Relaxed point defects in Ga3AlP4 (P-43m)

Each is one defect in a periodic cell, named by the atoms that it adds and removes. Nearby atoms may have rearranged, and its site needn't be the most stable one. Unless it was free, the lattice is the bulk crystal's, which may come from another functional.

Hf in place of one Al atom (Al11Ga36HfP48, charge -1, atomic moments summing to 1 μB), relaxed in r2SCAN:
96
Lattice="5.4598 10.9197 5.4598 5.4598 5.4598 -10.9197 -5.4598 10.9197 -5.4598" pbc="T T T"
P 1.364 15.011 -12.288
Ga 2.727 13.646 -10.922
Al -0.004 16.372 -10.928
Ga 2.73 19.113 -10.917
P 4.089 9.56 -9.554
P 1.362 12.281 -9.564
P -1.366 15.014 -9.559
P 4.097 15.011 -9.56
P 1.36 17.74 -9.563
P 4.097 20.482 -9.555
Ga 5.467 8.214 -8.162
Ga 2.728 10.919 -8.191
Ga -0.002 13.64 -8.196
Ga 5.462 13.644 -8.185
Ga 2.732 16.376 -8.195
Ga 5.46 19.108 -8.19
Ga 2.726 21.838 -8.182
Ga 5.444 24.54 -8.17
P 4.094 6.824 -6.825
P 1.364 9.555 -6.828
P 6.826 9.582 -6.804
P -1.362 12.284 -6.828
P 4.095 12.28 -6.82
P 1.365 15.008 -6.838
P 6.827 15.006 -6.824
P 4.102 17.735 -6.827
P 1.361 20.47 -6.824
P 6.808 20.493 -6.832
P 4.086 23.189 -6.799
Ga 2.727 8.179 -5.464
Al -0.006 10.912 -5.465
Ga 2.73 13.648 -5.462
Ga -2.698 13.674 -5.456
Al 0.018 16.377 -5.473
Al 5.471 16.373 -5.459
Ga 2.743 19.108 -5.466
Ga 8.162 19.131 -5.463
Al 5.458 21.832 -5.462
Ga 2.723 24.558 -5.451
Al 5.449 10.916 -5.444
Ga 8.175 13.619 -5.44
P 1.357 6.822 -4.101
P 4.083 9.548 -4.097
P -1.366 9.551 -4.097
P 1.36 12.282 -4.103
P 6.796 12.269 -4.082
P -1.341 15.043 -4.096
P 4.099 15.012 -4.099
P 1.379 17.729 -4.126
P 6.827 17.741 -4.096
P 4.122 20.465 -4.113
P -4.025 12.366 -4.029
P 9.502 14.952 -4.036
Ga 2.73 5.46 -2.734
Ga -0.001 8.186 -2.734
Ga 5.458 8.186 -2.733
Ga -2.712 10.922 -2.714
Ga 2.725 10.916 -2.73
Ga 5.455 13.647 -2.717
Ga 0.004 13.653 -2.733
Ga 2.738 16.379 -2.734
Ga 8.171 16.358 -2.708
Ga 0.02 19.079 -2.746
Ga 5.468 19.099 -2.736
Ga 2.754 21.818 -2.75
P 1.369 4.1 -1.372
P -1.362 6.824 -1.363
P 4.1 6.82 -1.367
P 1.362 9.552 -1.364
P -1.354 12.29 -1.356
P 4.093 12.275 -1.36
P 1.367 15.021 -1.366
P -1.364 17.742 -1.365
P 4.122 17.727 -1.373
P 1.426 20.411 -1.42
P 6.809 15.005 -1.339
Hf -0.004 0.019 -0.007
Al -0.001 5.449 -0.003
Ga 2.736 8.185 0.001
Al -0.003 10.917 -0.004
Al 5.462 10.913 0.008
Ga 2.731 13.648 -0.002
Al 0.004 16.386 0.001
Al 5.459 16.37 -0.002
Ga 2.751 19.081 -0.017
P 1.347 12.286 1.345
P 4.089 15.033 1.348
P 1.36 6.822 1.358
P 4.097 9.548 1.366
P 6.824 12.279 1.365
P 1.366 17.748 1.364
Ga 2.734 5.466 2.732
Ga 2.706 10.918 2.705
Ga 5.46 13.67 2.701
Ga 2.728 16.379 2.727
P 4.017 12.363 4.016

Hf in place of one Al atom (Al11Ga36HfP48, atomic moments summing to 0.6 μB), relaxed in r2SCAN:
96
Lattice="5.4598 10.9197 5.4598 5.4598 5.4598 -10.9197 -5.4598 10.9197 -5.4598" pbc="T T T"
P 1.417 17.828 -14.957
Ga 2.742 16.377 -13.633
P 1.364 15.014 -12.282
P 4.098 17.749 -12.278
Ga 2.712 8.222 -10.914
Al 0.005 10.911 -10.914
Ga 2.729 13.65 -10.915
Al -0.001 16.378 -10.92
Ga 2.73 19.113 -10.913
Hf 5.458 27.273 -10.919
P 1.36 12.285 -9.557
P -1.367 15.017 -9.558
P 4.098 15.017 -9.557
P 1.362 17.745 -9.559
P 4.098 20.479 -9.551
P 4.094 9.568 -9.55
Ga 2.707 5.474 -8.157
Ga 0.001 8.189 -8.19
Ga 5.466 8.23 -8.153
Ga -2.702 10.931 -8.221
Ga 2.728 10.926 -8.188
Ga -0.001 13.648 -8.193
Ga 5.459 13.648 -8.187
Ga 2.732 16.38 -8.194
Ga 5.462 19.105 -8.19
Ga 2.728 21.835 -8.182
Ga 5.455 24.528 -8.146
P 4.098 6.833 -6.818
P 1.363 9.559 -6.826
P 6.833 9.586 -6.801
P -1.366 12.287 -6.824
P 4.094 12.286 -6.819
P 1.367 15.011 -6.837
P 6.828 15.014 -6.826
P 4.102 17.738 -6.826
P 1.363 20.472 -6.825
P 6.817 20.487 -6.834
P 4.087 23.178 -6.792
Ga 2.728 2.729 -5.458
Al 0.002 5.464 -5.459
Ga -2.702 8.162 -5.461
Ga 2.729 8.194 -5.458
Al -0.003 10.918 -5.462
Ga 8.167 13.618 -5.459
Ga -2.706 13.683 -5.462
Ga 2.73 13.651 -5.46
Al 0.007 16.37 -5.479
Al 5.466 16.376 -5.46
Ga 2.736 19.107 -5.467
Al 5.451 10.923 -5.447
P 1.362 6.831 -4.101
P -1.367 9.558 -4.096
P 4.089 9.558 -4.092
P 1.361 12.286 -4.101
P 6.808 12.273 -4.085
P -1.352 15.036 -4.092
P 4.1 15.014 -4.098
P 1.377 17.716 -4.132
P 6.827 17.747 -4.099
P 4.108 20.468 -4.108
P 9.485 14.936 -4.005
Ga 0.004 2.767 -2.764
Ga 0.011 19.066 -2.771
Ga -2.727 5.467 -2.73
Ga 2.73 5.466 -2.736
Ga 0.001 8.191 -2.731
Ga 5.459 8.189 -2.732
Ga 2.726 10.922 -2.729
Ga 0.001 13.65 -2.733
Ga 5.46 13.652 -2.724
Ga 2.735 16.376 -2.735
P 1.437 20.399 -1.451
P 1.367 4.109 -1.373
P -1.362 6.83 -1.362
P 4.099 6.824 -1.369
P 1.363 9.558 -1.365
P 4.097 12.281 -1.363
P 1.365 15.019 -1.37
P 6.815 15.017 -1.351
P -1.36 17.743 -1.367
P 4.112 17.73 -1.372
Al 0.001 5.463 0
Ga 2.732 8.188 -0.004
Al 0 10.92 -0.002
Al 5.461 10.915 0
Ga 2.731 13.649 -0.006
Al 0.002 16.377 0
P 4.085 15.035 1.347
P 1.363 6.83 1.36
P 4.097 9.551 1.36
P 1.362 12.286 1.354
P 6.821 12.287 1.358
P 1.365 17.746 1.364
Ga 2.731 5.47 2.731
Ga 2.718 10.912 2.71
P 4.043 12.361 4.033

Hf in place of one Al atom (Al5Ga18HfP24, atomic moments summing to 0.6 μB), relaxed in HSE06:
48
Lattice="-5.4598 -5.4598 5.4598 -5.4598 5.4598 5.4598 -5.4598 0 -10.9197" pbc="T T T"
P -6.792 1.346 -6.849
Ga -8.146 -2.675 -5.468
Al -5.434 0.006 -5.478
Ga -8.154 2.678 -5.464
P -6.788 -1.33 -4.097
P -9.548 1.347 -4.096
P -9.477 -3.995 -4.034
Ga -2.746 -0.007 -2.754
Ga -10.915 -2.679 -2.704
Ga -8.181 0.001 -2.731
Ga -10.909 2.684 -2.701
P -6.822 -4.082 -1.361
P -4.089 -1.374 -1.372
P -6.818 1.373 -1.376
P -9.545 4.086 -1.372
P -9.551 -1.332 -1.342
P -12.289 1.347 -1.339
Ga -8.188 -2.72 -0.006
Al -10.923 0.004 0.023
Al -5.453 0.005 -0.034
Ga -8.187 2.724 -0.006
P -9.554 -4.084 1.349
P -6.824 -1.333 1.329
P -4.084 1.349 1.327
P -12.287 -1.375 1.36
P -9.557 1.373 1.364
P -6.83 4.087 1.36
Ga -10.919 -2.727 2.723
Ga -5.458 -2.679 2.69
Ga -13.629 -0.007 2.741
Ga -8.195 -0.001 2.717
Ga -2.738 0.007 2.729
Ga -10.916 2.733 2.723
Ga -5.467 2.684 2.688
P -6.895 -3.995 4.019
P -4.031 3.993 4.026
P -9.588 -1.33 4.084
P -4.093 -1.349 4.091
P -6.827 1.346 4.082
Ga -8.222 2.678 5.45
Hf -5.459 -5.454 5.455
Ga -8.229 -2.676 5.45
Al -10.943 0.006 5.466
Al -5.459 0.003 5.454
P -6.823 -1.351 6.816
P -9.583 1.344 6.835
P -6.885 3.99 6.88
Ga -8.175 0.008 8.176

Hf in place of one Al atom (Al5Ga18HfP24, charge -1, atomic moments summing to 1 μB), relaxed in HSE06:
48
Lattice="-5.4598 -5.4598 5.4598 -5.4598 5.4598 5.4598 -5.4598 0 -10.9197" pbc="T T T"
P -6.811 1.349 -6.843
Ga -8.166 -2.703 -5.457
Al -5.448 0.003 -5.484
Ga -8.17 2.705 -5.477
P -6.797 -1.337 -4.098
P -9.556 1.367 -4.098
P -9.474 -4.022 -4.016
Ga -13.617 -0.005 -2.754
Ga -2.76 0.003 -2.769
Ga -10.909 -2.699 -2.711
Ga -5.46 -2.723 -2.727
Ga -8.192 0.005 -2.739
Ga -10.929 2.702 -2.706
P -4.093 -1.367 -1.374
P -6.823 1.367 -1.375
P -9.545 4.087 -1.366
P -6.809 -4.084 -1.337
P -9.556 -1.328 -1.339
P -12.285 1.343 -1.34
Ga -8.191 -2.715 -0.002
Al -10.927 0.003 0.031
Al -5.456 0.004 -0.028
Ga -8.192 2.724 -0.002
P -9.573 -4.085 1.335
P -6.824 -1.333 1.339
P -4.094 1.347 1.339
P -12.288 -1.371 1.374
P -1.437 -1.431 1.436
P -9.558 1.369 1.375
P -6.839 4.085 1.362
Ga -10.921 -2.725 2.725
Ga -5.466 -2.703 2.708
Ga -8.188 0.005 2.734
Ga -2.763 -0.003 2.75
Ga -5.449 2.708 2.707
Ga -13.618 0.003 2.762
P -6.906 -4.023 4.012
P -4.114 -1.364 4.113
P -9.586 -1.333 4.094
P -6.824 1.367 4.095
Ga -8.215 -2.701 5.446
Hf -5.467 -5.443 5.465
Al -10.936 0.002 5.482
Al -5.462 0.004 5.46
Ga -8.214 2.701 5.471
P -6.808 -1.367 6.803
P -9.571 1.346 6.839
P -9.489 -1.417 9.487

Hf in place of one Al atom (Al5Ga18HfP24, charge -2, atomic moments summing to 0.6 μB), relaxed in HSE06:
48
Lattice="-5.4598 -5.4598 5.4598 -5.4598 5.4598 5.4598 -5.4598 0 -10.9197" pbc="T T T"
P -6.809 1.348 -6.848
Ga -8.165 -2.697 -5.461
Al -5.456 0.005 -5.489
Ga -8.171 2.709 -5.481
P -6.796 -1.337 -4.096
P -9.555 1.364 -4.1
P -9.469 -4.029 -4.02
Ga -2.759 0 -2.769
Ga -10.908 -2.695 -2.716
Ga -5.462 -2.732 -2.727
Ga -13.618 -0.01 -2.749
Ga -8.194 0.01 -2.74
Ga -10.926 2.705 -2.708
Ga -5.462 2.725 -2.732
P -4.096 -1.371 -1.375
P -6.823 1.366 -1.369
P -9.544 4.087 -1.364
P -6.805 -4.083 -1.33
P -9.554 -1.332 -1.337
P -12.283 1.341 -1.341
Ga -8.193 -2.725 0
Al -10.932 0 0.026
Al -5.452 0.002 -0.021
Ga -8.193 2.715 -0.001
P -9.582 -4.085 1.333
P -6.827 -1.337 1.34
P -4.093 1.348 1.337
P -12.285 -1.378 1.375
P -1.436 -1.424 1.433
P -9.564 1.368 1.373
P -6.839 4.082 1.359
Ga -5.461 -2.699 2.708
Ga -8.186 0.011 2.736
Ga -2.76 -0.004 2.744
Ga -5.447 2.715 2.71
Ga -13.617 0.001 2.76
P -6.905 -4.029 4.01
P -4.112 -1.352 4.112
P -9.588 -1.332 4.091
P -6.822 1.364 4.094
Ga -8.212 -2.693 5.445
Hf -5.474 -5.437 5.472
Al -10.93 0.003 5.488
Al -5.461 0.001 5.459
Ga -8.214 2.702 5.469
P -6.809 -1.357 6.805
P -9.568 1.342 6.84
P -9.498 -1.398 9.498

Hf in place of one Al atom (Al5Ga18HfP24, charge -3), relaxed in HSE06:
48
Lattice="-5.4598 -5.4598 5.4598 -5.4598 5.4598 5.4598 -5.4598 0 -10.9197" pbc="T T T"
Hf -5.48 0.01 -10.881
P -6.904 -1.413 -9.457
P -9.568 -1.356 -6.796
P -6.803 1.357 -6.837
Ga -8.169 -2.711 -5.455
Al -10.912 0.005 -5.453
Al -5.444 0.015 -5.47
Ga -8.172 2.724 -5.479
P -12.25 -1.371 -4.119
P -6.796 -1.324 -4.093
P -9.549 1.375 -4.097
P -9.457 -4.046 -4.008
Ga -13.591 0.008 -2.758
Ga -2.765 -0.007 -2.777
Ga -10.894 -2.705 -2.717
Ga -5.454 -2.702 -2.721
Ga -8.182 0.02 -2.733
Ga -10.915 2.706 -2.7
P -14.946 -1.357 -1.42
P -4.09 -1.355 -1.36
P -6.815 1.38 -1.364
P -9.542 4.103 -1.353
P -6.797 -4.066 -1.324
P -9.549 -1.314 -1.334
P -12.273 1.342 -1.331
Ga -8.182 -2.689 0.006
Al -10.911 0.009 0.042
Al -5.455 0.012 -0.018
Ga -8.185 2.741 0.006
P -9.569 -4.068 1.339
P -4.09 1.356 1.348
P -12.273 -1.363 1.38
P -6.813 -1.323 1.355
P -9.552 1.383 1.383
P -6.827 4.098 1.364
Ga -10.91 -2.706 2.736
Ga -5.451 -2.712 2.728
Ga -8.178 0.02 2.742
Ga -5.435 2.728 2.728
Ga -13.591 -0.008 2.783
Ga -2.764 0.026 2.763
P -6.895 -4.049 4.014
P -9.574 -1.318 4.103
P -6.811 1.374 4.106
Ga -8.194 -2.708 5.447
Al -10.928 0.013 5.484
Ga -8.205 2.704 5.478
P -9.561 1.342 6.849

Ge in place of one Al atom (Al11Ga36GeP48, charge +1), relaxed in r2SCAN:
96
Lattice="5.4598 10.9197 5.4598 5.4598 5.4598 -10.9197 -5.4598 10.9197 -5.4598" pbc="T T T"
Ga 0.03 13.644 -13.64
P 1.367 15.018 -12.275
Ga 2.722 8.202 -10.893
Al 0.001 10.922 -10.914
Ga 2.736 13.647 -10.912
Al 0.003 16.38 -10.907
Ga 2.73 19.109 -10.917
P 4.095 9.566 -9.554
P 1.363 12.289 -9.554
P -1.368 15.017 -9.553
P 4.092 15.022 -9.552
P 1.365 17.75 -9.555
P 4.092 20.477 -9.554
Ga 2.724 5.496 -8.181
Ga -0.004 8.197 -8.184
Ga 5.436 8.201 -8.18
Ga 2.729 10.929 -8.184
Ga -2.722 10.956 -8.195
Ga 5.454 13.648 -8.194
Ga 0.005 13.658 -8.189
Ga 2.727 16.385 -8.186
Ga 5.456 19.109 -8.189
Ga 2.729 21.842 -8.192
P 4.101 6.828 -6.814
P 1.366 9.557 -6.827
P 6.828 9.551 -6.832
P -1.354 12.288 -6.819
P 4.099 12.289 -6.822
P 1.366 15.021 -6.82
P 6.817 15.02 -6.827
P 4.094 17.75 -6.822
P 1.366 20.479 -6.828
P 6.828 20.472 -6.826
P 4.098 23.212 -6.833
Ga 2.735 2.737 -5.464
Al 0.004 5.462 -5.459
Ga 2.73 8.198 -5.455
Ge -5.457 10.921 -5.457
Al 0.013 10.92 -5.456
Al 5.463 10.92 -5.463
Ga 8.184 13.646 -5.488
Ga -2.72 13.66 -5.483
Ga 2.73 13.651 -5.459
Al -0.004 16.38 -5.456
Al 5.449 16.38 -5.46
Ga 2.724 19.11 -5.46
Ga -2.721 8.183 -5.429
P 1.366 6.829 -4.097
P -1.357 9.558 -4.093
P 4.099 9.561 -4.094
P -4.099 12.282 -4.099
P 1.365 12.29 -4.094
P 6.834 12.295 -4.102
P -1.373 15.011 -4.091
P 4.092 15.019 -4.094
P 9.561 15.024 -4.098
P 6.814 17.75 -4.099
P 1.357 17.755 -4.086
P 4.081 20.479 -4.088
Ga 0.026 2.742 -2.736
Ga -2.724 5.462 -2.723
Ga 2.736 5.469 -2.731
Ga 0.007 8.187 -2.724
Ga 5.461 8.191 -2.729
Ga -2.718 10.895 -2.717
Ga 2.734 10.925 -2.732
Ga 0.002 13.649 -2.729
Ga 5.459 13.65 -2.736
Ga 2.727 16.382 -2.73
Ga -0.029 19.106 -2.735
P 1.366 4.106 -1.364
P -1.362 6.828 -1.363
P 4.098 6.829 -1.362
P 1.367 9.562 -1.368
P -1.368 12.288 -1.368
P 4.098 12.29 -1.365
P 1.366 15.017 -1.368
P 6.831 15.019 -1.379
P -1.362 17.738 -1.363
P 4.087 17.752 -1.363
P 1.361 20.484 -1.359
Al 0.002 5.468 0.003
Ga 2.726 8.189 -0.006
Al 0.001 10.915 0.001
Al 5.46 10.921 -0.01
Ga 2.73 13.65 -0.003
Al 0 16.368 0.001
P 1.365 6.831 1.364
P 4.093 9.561 1.356
P 1.368 12.29 1.368
P 6.821 12.29 1.354
P 4.094 15.012 1.368
P 1.362 17.738 1.363
Ga 2.725 5.462 2.726
Ga 2.721 10.898 2.721
P 4.101 12.283 4.101

Ge in place of one Al atom (Al11Ga36GeP48, charge -1), relaxed in r2SCAN:
96
Lattice="5.4598 10.9197 5.4598 5.4598 5.4598 -10.9197 -5.4598 10.9197 -5.4598" pbc="T T T"
P 1.349 15.026 -12.308
Ga 2.778 8.14 -10.909
Ga 2.717 13.66 -10.936
Al -0.01 16.385 -10.931
Ga 2.732 19.119 -10.917
P 4.093 9.562 -9.555
P 1.364 12.285 -9.573
P -1.37 15.018 -9.561
P 4.091 15.015 -9.564
P 1.359 17.746 -9.562
P 4.104 20.476 -9.553
Ga 5.463 8.222 -8.18
Ga 2.723 10.923 -8.197
Ga -0.001 13.645 -8.202
Ga 5.457 13.648 -8.193
Ga 2.732 16.384 -8.197
Ga 5.474 19.108 -8.188
Ga 2.732 21.83 -8.181
Ga 5.403 24.575 -8.187
P 4.083 6.833 -6.83
P 1.358 9.558 -6.83
P 6.827 9.578 -6.802
P -1.37 12.293 -6.837
P 4.095 12.277 -6.824
P 1.37 15.004 -6.846
P 6.816 15.005 -6.821
P 4.101 17.742 -6.83
P 6.87 20.449 -6.835
P 1.363 20.467 -6.82
P 4.1 23.181 -6.807
Ga 2.717 8.184 -5.461
Al -0.012 10.926 -5.47
Ga 2.731 13.647 -5.463
Ga -2.72 13.683 -5.456
Al 0.017 16.365 -5.478
Al 5.46 16.376 -5.457
Ga 2.74 19.104 -5.458
Al 5.507 21.813 -5.494
Al 5.44 10.904 -5.444
Ga 8.141 13.626 -5.423
Ge -5.341 10.727 -5.343
P 1.346 6.826 -4.095
P 4.072 9.544 -4.089
P -1.388 9.567 -4.111
P 6.797 12.248 -4.082
P 1.357 12.287 -4.101
P -4.061 12.396 -4.061
P -1.341 15.039 -4.092
P 4.099 15.006 -4.096
P 1.38 17.708 -4.123
P 6.815 17.745 -4.093
P 4.156 20.467 -4.149
P 9.349 14.957 -3.961
Ga 0.035 19.086 -2.778
Ga 2.797 21.839 -2.821
Ga 0.01 2.678 -2.68
Ga 2.723 5.463 -2.736
Ga -0.017 8.201 -2.741
Ga 5.457 8.188 -2.729
Ga -2.742 10.949 -2.742
Ga 2.722 10.925 -2.727
Ga 5.461 13.642 -2.72
Ga 0.002 13.659 -2.727
Ga -2.72 16.392 -2.72
Ga 2.738 16.37 -2.727
Ga 8.099 16.379 -2.663
Ga 5.459 19.102 -2.737
P 1.5 20.416 -1.572
P 1.364 4.103 -1.367
P -1.372 6.832 -1.372
P 4.095 6.818 -1.365
P 1.356 9.556 -1.369
P -1.357 12.288 -1.356
P 4.09 12.282 -1.359
P 1.366 15.017 -1.355
P 4.114 17.722 -1.361
P -1.359 17.771 -1.358
P 6.77 15.006 -1.306
Ga 2.733 19.116 -0.057
Al -0.007 5.462 -0.006
Ga 2.726 8.188 -0.003
Al 0.011 10.926 0.012
Al 5.463 10.916 0.002
Ga 2.732 13.648 0.015
Ga 8.183 13.643 -0.002
Al 0.001 16.399 0.002
Al 5.427 16.353 0.047
P 1.351 17.789 1.349
P 1.361 6.82 1.362
P 4.098 9.545 1.356
P 1.385 12.271 1.385
P 6.828 12.286 1.356
P 4.087 14.988 1.41
Ga 2.717 16.389 2.715
Ga 2.767 10.901 2.768
P 4.167 12.202 4.168

Ge in place of one Al atom (Al11Ga36GeP48, atomic moments summing to 0.5 μB), relaxed in r2SCAN:
96
Lattice="5.4598 10.9197 5.4598 5.4598 5.4598 -10.9197 -5.4598 10.9197 -5.4598" pbc="T T T"
P 1.372 17.778 -15.004
Ga 2.73 10.918 -13.647
Ga -0.006 13.646 -13.64
Ga 2.731 16.376 -13.647
P 1.36 15.019 -12.287
P 4.097 23.212 -12.281
Ga 2.735 8.184 -10.902
Al 5.459 10.921 -10.919
Ga 2.73 13.65 -10.921
Al -0.002 16.381 -10.918
Al 5.461 16.374 -10.916
Ga 2.728 19.107 -10.917
Al 5.46 21.841 -10.917
Ge 5.476 27.241 -10.9
P 4.091 9.564 -9.552
P 1.363 12.286 -9.562
P -1.366 15.019 -9.557
P 4.093 15.016 -9.555
P 1.362 17.746 -9.554
P 4.098 20.474 -9.556
Ga 2.689 5.471 -8.154
Ga -0.005 8.191 -8.186
Ga 5.446 8.199 -8.184
Ga -2.697 10.931 -8.229
Ga 2.725 10.925 -8.187
Ga 8.188 10.923 -8.19
Ga 0.002 13.65 -8.194
Ga 5.455 13.647 -8.189
Ga 2.731 16.38 -8.189
Ga 8.191 16.365 -8.186
Ga 5.461 19.106 -8.186
Ga 2.732 21.836 -8.19
P 4.089 6.828 -6.818
P 1.361 9.559 -6.824
P 6.824 9.558 -6.82
P -1.361 12.288 -6.829
P 4.095 12.284 -6.82
P 1.365 15.015 -6.83
P 6.819 15.014 -6.823
P 4.095 17.745 -6.822
P 9.559 17.743 -6.817
P 1.364 20.476 -6.826
P 6.835 20.468 -6.829
P 4.097 23.199 -6.822
Ga 2.731 2.731 -5.462
Ga -2.723 8.186 -5.464
Ga 2.724 8.191 -5.455
Al -0.001 10.922 -5.46
Al 5.456 10.914 -5.453
Ga 8.172 13.641 -5.455
Ga -2.727 13.658 -5.471
Ga 2.729 13.65 -5.46
Al 0.004 16.374 -5.463
Al 5.456 16.378 -5.456
Ga 2.733 19.111 -5.459
Al 5.474 21.83 -5.471
P 1.356 6.827 -4.096
P -1.368 9.559 -4.098
P 4.088 9.555 -4.092
P 1.365 12.286 -4.097
P 6.817 12.279 -4.09
P -1.362 15.017 -4.093
P 4.092 15.016 -4.094
P 1.367 17.739 -4.102
P 6.813 17.748 -4.091
P 4.115 20.476 -4.115
P 9.472 14.998 -4.029
Ga 0.015 2.724 -2.722
Ga 2.73 5.465 -2.733
Ga -0.002 8.191 -2.728
Ga 5.458 8.19 -2.729
Ga 2.729 10.92 -2.727
Ga 0.002 13.647 -2.73
Ga 5.458 13.652 -2.726
Ga 2.728 16.377 -2.726
Ga 0.003 19.101 -2.746
P 1.366 4.104 -1.367
P -1.364 6.828 -1.364
P 4.098 6.824 -1.364
P 1.363 9.557 -1.365
P -1.363 12.285 -1.362
P 4.096 12.285 -1.363
P 1.362 15.014 -1.361
P 4.096 17.739 -1.36
P 1.429 20.458 -1.446
P 6.802 15.016 -1.343
Ga 2.729 8.188 -0.003
Al 5.461 10.918 -0.001
Ga 2.731 13.646 0.003
Al 5.447 16.37 0.018
P 1.361 6.828 1.362
P 4.095 9.554 1.361
P 1.367 12.283 1.368
P 6.826 12.288 1.356
P 4.089 15.007 1.379
P 1.36 17.756 1.361

Ge in place of one Al atom (Al5Ga18GeP24, charge +1), relaxed in HSE06:
48
Lattice="-5.4598 -5.4598 5.4598 -5.4598 5.4598 5.4598 -5.4598 0 -10.9197" pbc="T T T"
P -6.829 1.376 -6.816
Ga -8.182 -2.721 -5.483
Al -5.464 0.001 -5.45
Ga -8.185 2.734 -5.432
P -9.565 -4.102 -4.107
P -6.832 -1.369 -4.096
P -9.554 1.364 -4.095
P -4.093 1.365 -4.088
Ga -10.94 -2.72 -2.722
Ga -8.187 -0.003 -2.726
Ga -2.742 -0.024 -2.738
Ga -10.891 2.735 -2.728
Ga -5.458 2.726 -2.725
P -6.827 -4.095 -1.373
P -9.554 -1.372 -1.369
P -4.109 -1.359 -1.364
P -12.278 1.376 -1.375
P -6.827 1.365 -1.364
P -9.557 4.104 -1.359
Ga -8.191 -2.738 -0.002
Al -10.914 0.002 -0.008
Al -5.471 0.002 0.007
Ga -8.191 2.727 -0.002
P -12.275 -1.36 1.363
P -6.83 -1.374 1.369
P -1.357 -1.346 1.354
P -9.555 1.364 1.36
P -4.104 1.375 1.372
P -6.823 4.104 1.356
Ga -5.441 -2.72 2.72
Ga -13.639 -0.022 2.735
Ga -8.195 -0.002 2.724
Ga -2.737 0.034 2.738
Ga -10.923 2.725 2.722
Ga -5.49 2.734 2.725
P -6.817 -4.102 4.103
P -9.548 -1.371 4.095
P -4.093 -1.358 4.091
P -6.826 1.363 4.093
Al -10.916 0.002 5.449
Ga -8.196 2.734 5.427
Ge -5.462 -5.452 5.459
Ga -8.199 -2.721 5.482
Al -5.46 0.009 5.459
P -6.828 -1.358 6.827
P -9.551 1.377 6.815
Ga -8.185 0.032 8.18
P -9.565 -1.346 9.563

Mo in place of one Al atom (Al5Ga18MoP24, charge +3), loosely relaxed in r2SCAN:
48
Lattice="-5.4598 -5.4598 5.4598 -5.4598 5.4598 5.4598 -5.4598 0 -10.9197" pbc="T T T"
P -6.827 1.382 -6.811
Mo -10.922 -5.431 -5.456
Ga -8.141 -2.69 -5.51
Al -5.464 -0.001 -5.444
Ga -8.155 2.704 -5.382
P -9.568 -4.095 -4.102
P -6.823 -1.374 -4.087
P -9.547 1.345 -4.093
P -12.241 4.132 -4.125
Ga -2.789 -0.054 -2.774
Ga -10.967 -2.686 -2.689
Ga -8.175 -0.017 -2.718
Ga -10.829 2.695 -2.691
Ga -5.461 2.713 -2.721
P -6.824 -4.082 -1.37
P -9.538 -1.375 -1.366
P -4.119 -1.359 -1.363
P -12.27 1.377 -1.371
P -6.831 1.364 -1.369
P -9.55 4.111 -1.351
Ga -8.192 -2.747 0
Al -10.895 -0.001 -0.005
Al -5.487 -0.003 0.004
Ga -8.19 2.707 -0.002
P -6.834 4.111 1.348
P -9.559 -4.084 1.367
P -12.26 -1.357 1.363
P -6.844 -1.378 1.366
P -9.55 1.364 1.366
P -4.115 1.377 1.367
Ga -5.411 -2.687 2.685
Ga -8.207 -0.017 2.715
Ga -10.922 2.712 2.717
Ga -5.55 2.697 2.685
Ga -13.595 -0.052 2.769
Ga -2.77 0.079 2.769
P -6.815 -4.101 4.107
P -9.56 -1.371 4.087
P -4.085 -1.361 4.085
P -6.832 1.344 4.089
P -4.144 4.135 4.124
Al -10.92 0.001 5.442
Ga -8.224 2.701 5.378
Ga -8.241 -2.687 5.507
Al -5.459 0.009 5.457
P -6.835 -1.356 6.831
P -9.554 1.378 6.812
Ga -8.147 0.079 8.144

Mo in place of one Al atom (Al5Ga18MoP24, charge +1, atomic moments summing to 1.7 μB), loosely relaxed in r2SCAN:
48
Lattice="-5.4598 -5.4598 5.4598 -5.4598 5.4598 5.4598 -5.4598 0 -10.9197" pbc="T T T"
P -6.824 1.373 -6.821
Ga -8.162 -2.701 -5.488
Al -5.458 0.002 -5.455
Ga -8.177 2.717 -5.429
P -9.545 -4.071 -4.083
P -6.819 -1.365 -4.092
P -9.55 1.356 -4.091
Ga -2.75 -0.023 -2.751
Ga -10.945 -2.7 -2.708
Ga -8.184 -0.009 -2.727
Ga -10.883 2.719 -2.716
Ga -5.462 2.722 -2.728
P -6.827 -4.09 -1.369
P -9.549 -1.364 -1.36
P -4.105 -1.363 -1.369
P -12.279 1.372 -1.367
P -6.826 1.362 -1.369
P -9.551 4.099 -1.357
Ga -8.19 -2.738 -0.002
Al -10.915 0.002 0.001
Al -5.467 0.003 -0.003
Ga -8.19 2.718 -0.002
P -9.553 -4.089 1.365
P -12.276 -1.364 1.367
P -6.831 -1.366 1.358
P -1.379 -1.375 1.376
P -9.553 1.362 1.365
P -4.104 1.373 1.366
P -6.831 4.099 1.353
Ga -5.435 -2.701 2.704
Ga -13.631 -0.024 2.747
Ga -8.196 -0.009 2.723
Ga -2.75 0.035 2.748
Ga -10.918 2.721 2.724
Ga -5.498 2.721 2.712
P -6.837 -4.071 4.081
P -9.561 -1.364 4.089
P -4.093 -1.357 4.093
P -6.83 1.356 4.088
Ga -8.204 2.716 5.425
Mo -5.466 -5.446 5.464
Ga -8.218 -2.701 5.484
Al -10.923 0.002 5.453
Al -5.461 0.009 5.459
P -6.83 -1.354 6.826
P -9.557 1.372 6.819
Ga -8.172 0.037 8.17
P -9.551 -1.368 9.549
